Relaxed crystal structures

BaDy2PdO5 (P4/mbm), relaxed in HSE06:
{"group": "P4/mbm", "cell": {"a": 6.509, "c": 5.835}, "sites": [["Ba", "2a", 0, 0, 0], ["Dy", "4h", 0.1738, 0.6738, 0.5], ["Pd", "2d", 0, 0.5, 0], ["O", "2b", 0, 0, 0.5], ["O", "8k", 0.3594, 0.8594, 0.2578]]}

BaS2O7 (Imm2), relaxed in HSE06:
{"group": "Imm2", "cell": {"a": 7.41, "b": 5.238, "c": 9.119}, "sites": [["Ba", "2a", 0, 0, 0.067], ["S", "4c", 0.1927, 0, 0.4084], ["O", "2a", 0, 0, 0.4954], ["O", "4c", 0.3177, 0, 0.5299], ["O", "8e", 0.1965, 0.2293, 0.3211]]}

BaS2O7 (Cc), relaxed in HSE06:
{"group": "Cc", "cell": {"a": 12.418, "b": 7.178, "c": 10.338, "beta": 141.19}, "sites": [["Ba", "4a", 0, 0.5496, 0], ["S", "4a", 0.14, 0.9462, 0.4582], ["S", "4a", 0.8458, 0.0381, 0.0218], ["O", "4a", 0.9359, 0.9573, 0.2365], ["O", "4a", 0.7231, 0.4198, 0.413], ["O", "4a", 0.1864, 0.1188, 0.5657], ["O", "4a", 0.1481, 0.7894, 0.5522], ["O", "4a", 0.1669, 0.532, 0.8931], ["O", "4a", 0.3789, 0.4063, 0.9497], ["O", "4a", 0.9158, 0.2195, 0.0663]]}

BaSO4 (C2/c), relaxed in HSE06:
{"group": "C2/c", "cell": {"a": 7.333, "b": 7.194, "c": 7.53, "beta": 118.95}, "sites": [["Ba", "4e", 0, 0.1318, 0.25], ["S", "4e", 0, 0.6361, 0.25], ["O", "8f", 0.0759, 0.2427, 0.6409], ["O", "8f", 0.1727, 0.4829, 0.8909]]}

BaS2O7 (P-1), relaxed in HSE06:
{"group": "P-1", "cell": {"a": 5.499, "b": 7.653, "c": 9.539, "alpha": 66.41, "beta": 90.01, "gamma": 70.59}, "sites": [["Ba", "1a", 0, 0, 0], ["Ba", "1b", 0, 0, 0.5], ["S", "2i", 0.3223, 0.4257, 0.3153], ["S", "2i", 0.4188, 0.167, 0.1547], ["O", "2i", 0.1787, 0.642, 0.2509], ["O", "2i", 0.2486, 0.0623, 0.2349], ["O", "2i", 0.1951, 0.3001, 0.4173], ["O", "2i", 0.3133, 0.3882, 0.1545], ["O", "2i", 0.3116, 0.9317, 0.7694], ["O", "2i", 0.3937, 0.2112, 0.9926], ["O", "2i", 0.4056, 0.6359, 0.6312]]}
